Relaxed structures from a DFT study of V on Si's site at the Lomer edge dislocation in Si (Fd-3m)

They can include metastable forms and reference structures, such as a clean host or a free molecule. Learned potentials proposed many of the starting structures, and made any amorphous part.

The defect in the dipole's cell (Si559V, charge -1, net moment 2 μB), relaxed in r2SCAN:
560
Lattice="19.118 -19.3038 -1.9265 19.1181 19.3038 1.9234 0 0 15.3992" pbc="T T T"
Si 19.202 -17.246 -0.002
Si 21.218 -15.862 -0.003
Si 17.39 -15.842 -0.002
Si 15.893 -11.683 -0.003
Si 19.63 -11.738 -0.003
Si 23.472 -11.725 -0.003
Si 12.127 -11.559 -0.002
Si 25.451 -10.358 -0.004
Si 10.195 -10.293 -0.001
Si 14.05 -10.294 -0.002
Si 17.782 -10.32 -0.003
Si 21.552 -10.341 -0.004
Si 8.277 -6.472 -0.001
Si 12.117 -6.472 -0.001
Si 15.828 -6.308 -0.002
Si 19.534 -6.19 -0.003
Si 23.405 -6.162 0.003
Si 27.366 -6.003 -0.014
Si 31.294 -6.048 0.012
Si 10.196 -5.237 -0.001
Si 6.495 -5.022 -0.001
Si 13.899 -5.022 -0.002
Si 17.578 -4.813 -0.003
Si 21.398 -4.8 -0.006
Si 25.283 -4.719 -0.021
Si 33.354 -4.742 -0.003
Si 29.366 -4.57 -0.024
Si 9.004 -1.242 -0.001
Si 11.385 -1.243 -0.001
Si 5.415 -0.762 0
Si 14.972 -0.761 -0.002
Si 1.547 -0.705 0
Si 18.839 -0.704 -0.002
Si 22.703 -0.658 -0.002
Si 35.912 -0.664 -0.003
Si 26.546 -0.512 0.019
Si 31.975 -0.549 -0.011
Si 18.851 -18.59 1.923
Si 17.58 -14.485 1.922
Si 21.397 -14.491 1.922
Si 19.531 -13.105 1.922
Si 23.398 -13.129 1.921
Si 15.822 -12.997 1.921
Si 10.197 -9.013 1.924
Si 14.052 -9.01 1.923
Si 17.784 -8.984 1.923
Si 21.551 -8.954 1.924
Si 25.455 -8.92 1.92
Si 29.315 -8.916 1.921
Si 8.265 -7.747 1.924
Si 12.127 -7.747 1.923
Si 15.894 -7.622 1.923
Si 19.627 -7.56 1.922
Si 23.467 -7.567 1.922
Si 27.381 -7.461 1.91
Si 10.195 -3.991 1.924
Si 6.586 -3.72 1.924
Si 13.806 -3.72 1.923
Si 17.388 -3.456 1.922
Si 21.215 -3.431 1.921
Si 25.162 -3.336 1.916
Si 33.467 -3.339 1.92
Si 29.313 -3.105 1.904
Si 8.507 -2.475 1.923
Si 11.884 -2.477 1.924
Si 4.99 -2.096 1.924
Si 15.401 -2.095 1.922
Si 19.197 -2.049 1.922
Si 23.054 -2.013 1.919
Si 35.573 -2.017 1.921
Si 27.043 -1.874 1.914
Si 31.57 -1.892 1.917
Si 7.941 1.9 1.924
Si 12.446 1.899 1.924
Si 3.941 2.026 1.924
Si 16.445 2.026 1.924
Si 20.301 2.061 1.924
Si 24.07 2.127 1.94
Si 34.523 2.099 1.92
Si 27.625 2.479 1.914
Si 30.993 2.463 1.91
Si 10.193 3.117 1.924
Si 6.046 3.349 1.923
Si 14.341 3.347 1.924
Si 18.286 3.442 1.924
Si 22.097 3.484 1.934
Si 25.699 3.72 1.922
Si 32.915 3.712 1.918
Si 29.314 3.991 1.921
Si 8.259 7.493 1.923
Si 12.131 7.49 1.924
Si 16.038 7.573 1.924
Si 19.877 7.569 1.924
Si 23.613 7.625 1.923
Si 27.382 7.745 1.922
Si 10.196 8.937 1.923
Si 14.061 8.938 1.924
Si 17.955 8.962 1.924
Si 21.725 8.987 1.923
Si 25.459 9.01 1.923
Si 23.686 12.995 1.923
Si 16.122 13.137 1.927
Si 19.984 13.11 1.924
Si 18.123 14.499 1.924
Si 21.935 14.49 1.923
Si 19.2 -17.246 3.847
Si 21.217 -15.863 3.847
Si 17.389 -15.842 3.847
Si 15.892 -11.684 3.848
Si 19.628 -11.74 3.848
Si 23.472 -11.725 3.846
Si 12.129 -11.557 3.848
Si 25.452 -10.358 3.845
Si 10.196 -10.293 3.849
Si 14.051 -10.293 3.848
Si 17.781 -10.321 3.848
Si 21.549 -10.345 3.848
Si 8.276 -6.471 3.849
Si 12.116 -6.472 3.848
Si 15.827 -6.309 3.848
Si 19.531 -6.192 3.847
Si 23.398 -6.163 3.846
Si 27.351 -6.024 3.843
Si 31.275 -6.03 3.844
Si 10.196 -5.237 3.849
Si 6.493 -5.021 3.849
Si 13.899 -5.022 3.848
Si 17.578 -4.813 3.847
Si 21.395 -4.802 3.846
Si 25.286 -4.73 3.842
Si 33.338 -4.736 3.846
Si 29.313 -4.559 3.837
Si 9.005 -1.242 3.848
Si 11.386 -1.243 3.849
Si 5.413 -0.762 3.849
Si 14.976 -0.762 3.848
Si 1.543 -0.706 3.849
Si 18.848 -0.706 3.847
Si 22.72 -0.664 3.846
Si 35.905 -0.664 3.846
Si 26.662 -0.547 3.849
Si 31.961 -0.544 3.844
Si 7.548 0.548 3.849
Si 12.841 0.548 3.848
Si 3.606 0.672 3.849
Si 16.783 0.672 3.848
Si 20.656 0.715 3.847
Si 24.524 0.773 3.847
Si 34.095 0.767 3.846
Si 28.115 1.246 3.843
Si 30.499 1.242 3.845
Si 10.194 4.579 3.849
Si 6.172 4.747 3.848
Si 14.216 4.746 3.849
Si 18.109 4.812 3.849
Si 25.609 5.023 3.846
Si 33.013 5.017 3.843
Si 29.315 5.236 3.846
Si 8.233 6.044 3.848
Si 12.155 6.042 3.849
Si 16.109 6.171 3.849
Si 23.681 6.313 3.848
Si 27.394 6.471 3.847
Si 31.234 6.471 3.847
Si 21.727 10.322 3.848
Si 25.46 10.294 3.848
Si 17.958 10.351 3.85
Si 19.884 11.743 3.849
Si 23.617 11.682 3.848
Si 22.121 15.847 3.848
Si 18.296 15.872 3.848
Si 20.313 17.254 3.848
Si 21.917 4.832 3.856
Si 19.969 6.207 3.852
Si 14.066 10.365 3.855
Si 16.043 11.736 3.85
Si 12.147 11.813 3.854
Si 18.851 -18.59 5.772
Si 17.579 -14.487 5.772
Si 21.398 -14.491 5.772
Si 19.529 -13.108 5.772
Si 23.398 -13.128 5.771
Si 15.822 -12.997 5.774
Si 10.196 -9.013 5.774
Si 14.051 -9.01 5.773
Si 17.783 -8.984 5.773
Si 21.552 -8.953 5.772
Si 25.452 -8.924 5.772
Si 29.312 -8.916 5.772
Si 8.265 -7.747 5.774
Si 12.127 -7.747 5.773
Si 15.894 -7.622 5.773
Si 19.626 -7.56 5.772
Si 23.468 -7.563 5.772
Si 27.376 -7.469 5.772
Si 10.195 -3.991 5.773
Si 6.585 -3.72 5.774
Si 13.806 -3.72 5.773
Si 17.39 -3.457 5.772
Si 21.217 -3.433 5.772
Si 25.164 -3.339 5.772
Si 33.463 -3.339 5.772
Si 29.312 -3.108 5.772
Si 8.507 -2.475 5.773
Si 11.884 -2.477 5.774
Si 4.989 -2.096 5.774
Si 15.402 -2.096 5.772
Si 19.198 -2.049 5.773
Si 23.056 -2.015 5.772
Si 35.57 -2.017 5.771
Si 27.057 -1.887 5.772
Si 31.567 -1.891 5.772
Si 7.94 1.9 5.773
Si 12.448 1.899 5.773
Si 3.94 2.026 5.774
Si 16.449 2.025 5.773
Si 20.306 2.058 5.772
Si 24.101 2.102 5.773
Si 34.521 2.099 5.771
Si 27.622 2.476 5.771
Si 30.998 2.473 5.772
Si 10.194 3.116 5.773
Si 6.046 3.348 5.773
Si 14.342 3.346 5.773
Si 18.29 3.44 5.773
Si 22.114 3.467 5.773
Si 25.7 3.723 5.772
Si 32.92 3.719 5.771
Si 29.312 3.99 5.772
Si 8.258 7.492 5.774
Si 12.13 7.49 5.774
Si 16.039 7.571 5.776
Si 19.874 7.575 5.774
Si 23.616 7.625 5.773
Si 27.384 7.745 5.772
Si 10.194 8.937 5.772
Si 14.062 8.934 5.777
Si 17.953 8.964 5.775
Si 21.726 8.987 5.773
Si 25.46 9.01 5.773
Si 23.683 12.996 5.772
Si 16.112 13.141 5.773
Si 19.978 13.112 5.773
Si 18.115 14.501 5.773
Si 21.931 14.49 5.773
Si 19.202 -17.246 7.697
Si 21.218 -15.862 7.697
Si 17.389 -15.842 7.697
Si 15.892 -11.684 7.699
Si 19.628 -11.74 7.696
Si 23.472 -11.726 7.697
Si 12.127 -11.559 7.699
Si 25.452 -10.358 7.699
Si 10.195 -10.294 7.698
Si 14.049 -10.295 7.698
Si 17.781 -10.321 7.698
Si 21.549 -10.345 7.696
Si 8.275 -6.471 7.699
Si 12.116 -6.471 7.698
Si 15.827 -6.308 7.698
Si 19.531 -6.192 7.697
Si 23.398 -6.163 7.697
Si 27.351 -6.024 7.7
Si 31.275 -6.03 7.699
Si 10.196 -5.237 7.698
Si 6.493 -5.021 7.698
Si 13.899 -5.022 7.698
Si 17.579 -4.813 7.698
Si 21.395 -4.803 7.698
Si 25.285 -4.73 7.702
Si 33.338 -4.736 7.698
Si 29.313 -4.559 7.706
Si 9.005 -1.242 7.698
Si 11.386 -1.243 7.698
Si 5.413 -0.762 7.699
Si 14.976 -0.762 7.697
Si 1.542 -0.706 7.699
Si 18.848 -0.706 7.698
Si 22.72 -0.664 7.699
Si 35.905 -0.664 7.696
Si 26.662 -0.547 7.695
Si 31.961 -0.544 7.699
Si 7.548 0.548 7.698
Si 12.841 0.548 7.698
Si 3.606 0.672 7.699
Si 16.783 0.672 7.697
Si 20.656 0.715 7.698
Si 24.524 0.773 7.698
Si 34.095 0.767 7.696
Si 28.115 1.246 7.7
Si 30.498 1.243 7.699
Si 10.193 4.578 7.698
Si 6.172 4.747 7.698
Si 14.216 4.745 7.698
Si 18.111 4.81 7.697
Si 21.917 4.831 7.69
Si 25.61 5.023 7.698
Si 33.013 5.017 7.7
Si 29.315 5.235 7.697
Si 8.232 6.043 7.698
Si 12.155 6.042 7.698
Si 16.112 6.167 7.698
Si 19.969 6.206 7.694
Si 23.682 6.312 7.697
Si 27.394 6.47 7.697
Si 31.234 6.471 7.696
Si 21.725 10.323 7.697
Si 25.459 10.295 7.697
Si 14.057 10.375 7.698
Si 17.955 10.354 7.699
Si 16.038 11.74 7.699
Si 19.881 11.745 7.698
Si 23.616 11.683 7.697
Si 12.132 11.83 7.698
Si 22.12 15.847 7.698
Si 18.293 15.871 7.698
Si 20.311 17.254 7.697
Si 18.854 -18.59 9.622
Si 17.579 -14.486 9.623
Si 21.397 -14.492 9.622
Si 19.53 -13.106 9.622
Si 23.397 -13.129 9.622
Si 15.821 -12.998 9.624
Si 10.196 -9.013 9.623
Si 14.051 -9.01 9.622
Si 17.784 -8.983 9.623
Si 21.551 -8.954 9.619
Si 25.455 -8.92 9.624
Si 29.315 -8.916 9.622
Si 8.265 -7.747 9.623
Si 12.127 -7.747 9.623
Si 15.894 -7.622 9.622
Si 19.627 -7.56 9.623
Si 23.467 -7.567 9.622
Si 27.381 -7.461 9.633
Si 10.195 -3.991 9.623
Si 6.586 -3.72 9.623
Si 13.806 -3.72 9.623
Si 17.388 -3.456 9.622
Si 21.215 -3.431 9.623
Si 25.162 -3.336 9.627
Si 33.467 -3.339 9.623
Si 29.312 -3.105 9.64
Si 8.507 -2.475 9.623
Si 11.884 -2.477 9.623
Si 4.99 -2.096 9.624
Si 15.401 -2.095 9.622
Si 19.196 -2.049 9.623
Si 23.054 -2.014 9.625
Si 35.573 -2.017 9.621
Si 27.043 -1.874 9.629
Si 31.57 -1.892 9.626
Si 7.941 1.9 9.623
Si 12.446 1.899 9.623
Si 3.941 2.026 9.623
Si 16.445 2.026 9.622
Si 20.301 2.06 9.621
Si 24.07 2.127 9.606
Si 34.523 2.099 9.622
Si 27.626 2.479 9.629
Si 30.993 2.463 9.634
Si 10.193 3.116 9.623
Si 6.046 3.349 9.623
Si 14.34 3.347 9.623
Si 18.287 3.44 9.622
Si 22.098 3.484 9.612
Si 25.699 3.72 9.622
Si 32.915 3.712 9.625
Si 29.314 3.991 9.623
Si 8.259 7.492 9.623
Si 12.13 7.49 9.622
Si 16.039 7.57 9.62
Si 19.877 7.569 9.621
Si 23.614 7.625 9.621
Si 27.382 7.745 9.622
Si 10.194 8.937 9.624
Si 14.062 8.934 9.619
Si 17.956 8.96 9.621
Si 21.725 8.986 9.621
Si 25.459 9.01 9.622
Si 23.683 12.996 9.622
Si 16.112 13.141 9.623
Si 19.978 13.112 9.623
Si 18.115 14.501 9.623
Si 21.931 14.49 9.622
Si 19.201 -17.246 11.547
Si 21.217 -15.863 11.547
Si 17.388 -15.842 11.547
Si 15.893 -11.683 11.548
Si 19.63 -11.738 11.547
Si 23.472 -11.725 11.546
Si 12.127 -11.558 11.548
Si 25.452 -10.358 11.548
Si 10.195 -10.294 11.548
Si 14.05 -10.294 11.548
Si 17.782 -10.32 11.548
Si 21.552 -10.341 11.547
Si 8.276 -6.472 11.548
Si 12.117 -6.472 11.547
Si 15.828 -6.309 11.547
Si 19.534 -6.189 11.547
Si 23.405 -6.161 11.541
Si 31.294 -6.047 11.533
Si 10.196 -5.237 11.548
Si 6.495 -5.022 11.548
Si 13.899 -5.022 11.548
Si 17.578 -4.813 11.547
Si 21.398 -4.8 11.55
Si 33.355 -4.742 11.546
Si 9.004 -1.242 11.548
Si 11.385 -1.243 11.548
Si 5.415 -0.762 11.548
Si 14.972 -0.762 11.547
Si 1.547 -0.705 11.548
Si 18.839 -0.704 11.547
Si 22.703 -0.658 11.548
Si 35.912 -0.664 11.546
Si 26.548 -0.513 11.527
Si 7.549 0.549 11.548
Si 12.839 0.549 11.548
Si 3.609 0.672 11.548
Si 16.777 0.673 11.547
Si 20.648 0.716 11.546
Si 24.484 0.807 11.52
Si 34.099 0.765 11.545
Si 28.088 1.223 11.549
Si 10.194 4.579 11.548
Si 6.172 4.747 11.548
Si 14.216 4.745 11.548
Si 18.109 4.811 11.547
Si 21.919 4.827 11.546
Si 25.605 5.022 11.547
Si 33.011 5.016 11.549
Si 29.311 5.235 11.549
Si 8.233 6.044 11.548
Si 12.155 6.042 11.548
Si 16.109 6.171 11.547
Si 19.971 6.204 11.547
Si 23.68 6.312 11.546
Si 27.39 6.469 11.547
Si 31.231 6.469 11.547
Si 17.959 10.35 11.546
Si 21.727 10.322 11.546
Si 25.459 10.294 11.547
Si 14.066 10.365 11.542
Si 16.044 11.734 11.545
Si 19.884 11.743 11.546
Si 23.617 11.682 11.546
Si 12.147 11.814 11.543
Si 22.121 15.847 11.547
Si 18.296 15.872 11.548
Si 20.313 17.254 11.547
Si 27.366 -6.004 11.557
Si 25.283 -4.719 11.564
Si 29.365 -4.57 11.568
Si 31.974 -0.549 11.555
Si 30.479 1.219 11.553
Si 18.854 -18.59 13.473
Si 17.579 -14.486 13.472
Si 21.397 -14.491 13.471
Si 19.531 -13.106 13.472
Si 23.398 -13.129 13.471
Si 15.821 -12.998 13.471
Si 10.196 -9.013 13.473
Si 14.052 -9.009 13.472
Si 17.785 -8.982 13.472
Si 21.556 -8.948 13.471
Si 25.455 -8.92 13.471
Si 29.316 -8.915 13.471
Si 8.265 -7.747 13.473
Si 12.127 -7.747 13.473
Si 15.895 -7.622 13.472
Si 19.629 -7.558 13.472
Si 23.472 -7.558 13.471
Si 27.382 -7.465 13.471
Si 10.195 -3.992 13.473
Si 6.589 -3.721 13.473
Si 13.801 -3.721 13.473
Si 17.377 -3.456 13.472
Si 21.193 -3.423 13.472
Si 25.122 -3.298 13.472
Si 33.537 -3.347 13.471
Si 29.473 -3.098 13.472
Si 8.508 -2.476 13.473
Si 11.881 -2.477 13.473
Si 4.996 -2.095 13.474
Si 15.393 -2.095 13.472
Si 19.18 -2.049 13.472
Si 23.028 -2.013 13.472
Si 35.611 -2.023 13.471
V 27.155 -1.892 13.474
Si 31.659 -1.931 13.471
Si 7.941 1.9 13.473
Si 12.446 1.899 13.473
Si 3.941 2.026 13.473
Si 16.446 2.026 13.472
Si 20.302 2.06 13.472
Si 24.083 2.111 13.472
Si 34.52 2.099 13.471
Si 27.615 2.471 13.471
Si 30.984 2.462 13.472
Si 10.193 3.117 13.473
Si 6.046 3.349 13.473
Si 14.341 3.347 13.473
Si 18.287 3.441 13.473
Si 22.106 3.473 13.472
Si 25.695 3.72 13.472
Si 32.909 3.708 13.471
Si 29.303 3.986 13.472
Si 8.259 7.493 13.473
Si 12.131 7.49 13.473
Si 16.038 7.573 13.473
Si 19.877 7.569 13.472
Si 23.613 7.624 13.472
Si 27.381 7.745 13.472
Si 10.196 8.937 13.474
Si 14.061 8.937 13.472
Si 17.955 8.961 13.473
Si 21.725 8.987 13.472
Si 25.458 9.01 13.472
Si 23.686 12.995 13.471
Si 16.123 13.136 13.469
Si 19.984 13.11 13.471
Si 18.123 14.499 13.472
Si 21.935 14.49 13.472
Si 7.549 0.549 15.398
Si 12.839 0.549 15.398
Si 3.609 0.672 15.399
Si 16.778 0.673 15.398
Si 20.647 0.717 15.399
Si 24.483 0.808 15.425
Si 34.099 0.765 15.396
Si 28.088 1.223 15.393
Si 30.479 1.218 15.391
Si 10.194 4.579 15.398
Si 6.172 4.747 15.398
Si 14.216 4.745 15.398
Si 18.109 4.812 15.398
Si 21.919 4.827 15.398
Si 25.605 5.022 15.396
Si 33.012 5.016 15.394
Si 29.311 5.235 15.394
Si 8.233 6.044 15.398
Si 12.156 6.042 15.398
Si 16.11 6.171 15.398
Si 19.971 6.204 15.398
Si 23.68 6.312 15.397
Si 27.39 6.47 15.397
Si 31.232 6.47 15.395
Si 21.727 10.322 15.397
Si 25.459 10.294 15.397
Si 14.062 10.372 15.398
Si 17.958 10.351 15.398
Si 16.043 11.738 15.398
Si 19.883 11.744 15.397
Si 23.617 11.682 15.397
Si 12.141 11.825 15.398
Si 22.132 15.846 15.397
Si 18.324 15.868 15.398
Si 20.328 17.253 15.397
